Relaxed point defects in As6Si5O25 (P1)

Each is one defect in a periodic cell, named by the atoms that it adds and removes. Nearby atoms may have rearranged, and its site needn't be the most stable one. Unless it was free, the lattice is the bulk crystal's, which may come from another functional.

One O vacancy (As18O74Si15), relaxed in r2SCAN:
107
Lattice="9.6344 -0.0091 -0.002 -2.7712 -10.2284 -6.7568 0.6561 -8.6462 -20.2658" pbc="T T T"
O 5.872 -18.524 -26.438
O 3.447 -17.752 -26.261
O 2.468 -16.787 -24.146
O -0.7 -13.849 -23.581
O 1.941 -14.19 -23.312
Si 0.692 -13.119 -23.213
O 7.001 -15.636 -23.128
As 2.119 -15.813 -22.838
O 0.679 -16.121 -21.996
O 3.538 -16.013 -21.966
O 8.097 -11.336 -21.819
O 0.667 -12.568 -21.697
As 7.076 -15.948 -21.452
As 6.566 -10.635 -21.542
O 5.545 -12.06 -21.108
O 7.472 -14.417 -20.818
Si -0.34 -11.745 -20.74
O 4.465 -14.269 -20.538
As 0.668 -8.749 -20.153
O 0.278 -10.475 -20.007
O 6.604 -10.155 -19.861
As 5.193 -13 -19.73
O 2.437 -15.521 -19.62
O 0.011 -14.891 -19.452
O -0.986 -12.576 -19.528
Si 7.196 -8.747 -19.155
As -1.522 -14.175 -19.057
O 4.05 -12.127 -18.822
O 6.429 -13.331 -18.638
O 3.997 -8.43 -18.552
O 1.27 -8.629 -18.504
Si 2.66 -8.813 -17.694
O 7.195 -9.125 -17.585
O -0.998 -13.879 -17.345
Si 4.019 -11.508 -17.293
O 2.901 -10.374 -17.279
O 5.473 -11.008 -16.851
O 8.105 -11.287 -16.504
Si 6.836 -10.224 -16.475
O 3.531 -12.773 -16.359
O 2.411 -7.895 -16.391
As -1.338 -12.897 -16.029
O 6.851 -13.236 -15.214
O 0.09 -13.108 -15.185
O 4.56 -8.288 -15.067
O 6.759 -9.587 -15.005
As 3.623 -13.087 -14.684
As 2.939 -7.629 -14.741
O 2.26 -9.272 -14.32
O 1.253 -6.962 -14.344
O 8.419 -6.392 -14.15
O 4.034 -11.561 -14.061
Si 5.731 -8.782 -14.037
O 1.035 -11.399 -13.725
As 6.787 -5.846 -13.397
O 6.448 -7.561 -13.255
O 3.357 -7.286 -13.036
As 1.774 -10.105 -12.948
O -1.006 -12.624 -12.838
O 5.18 -9.684 -12.82
O 6.202 -12.005 -12.703
As 4.668 -11.28 -12.321
Si 3.788 -5.873 -12.338
O 0.645 -9.222 -12.047
O 2.996 -10.497 -11.845
O 7.477 -5.713 -11.786
O 0.524 -5.499 -11.834
Si 8.846 -5.922 -10.944
O 3.802 -6.194 -10.751
O 5.23 -10.983 -10.62
O -0.524 -7.458 -10.561
Si 0.575 -8.622 -10.498
O 2.041 -8.091 -10.081
O 4.671 -8.386 -9.698
Si 3.395 -7.317 -9.679
O 8.622 -4.993 -9.648
O 0.053 -9.812 -9.55
As 4.936 -10.004 -9.297
O 3.512 -10.456 -8.466
O 6.358 -10.277 -8.477
O 1.126 -5.381 -8.291
O 3.319 -6.695 -8.203
As 9.13 -4.757 -7.976
As 0.396 -10.343 -7.889
O 8.468 -6.402 -7.586
O 7.429 -4.118 -7.595
O 4.97 -3.52 -7.358
O 0.537 -8.673 -7.256
Si 2.283 -5.889 -7.244
O 7.163 -8.507 -6.963
As 3.344 -2.948 -6.607
O 2.993 -4.659 -6.468
O -0.1 -4.393 -6.264
As -1.635 -7.256 -6.221
O 1.737 -6.786 -6.027
As 1.219 -8.416 -5.61
Si 0.34 -2.976 -5.573
O 6.884 -6.323 -5.325
O -0.452 -7.627 -5.073
O 4.038 -2.859 -4.982
O 6.74 -2.629 -5.047
Si 5.424 -3.053 -4.186
O 0.368 -3.295 -3.982
Si 6.843 -5.73 -3.8
O 5.713 -4.591 -3.753
O 5.191 -2.122 -2.852
O 1.597 -0.617 -0.583
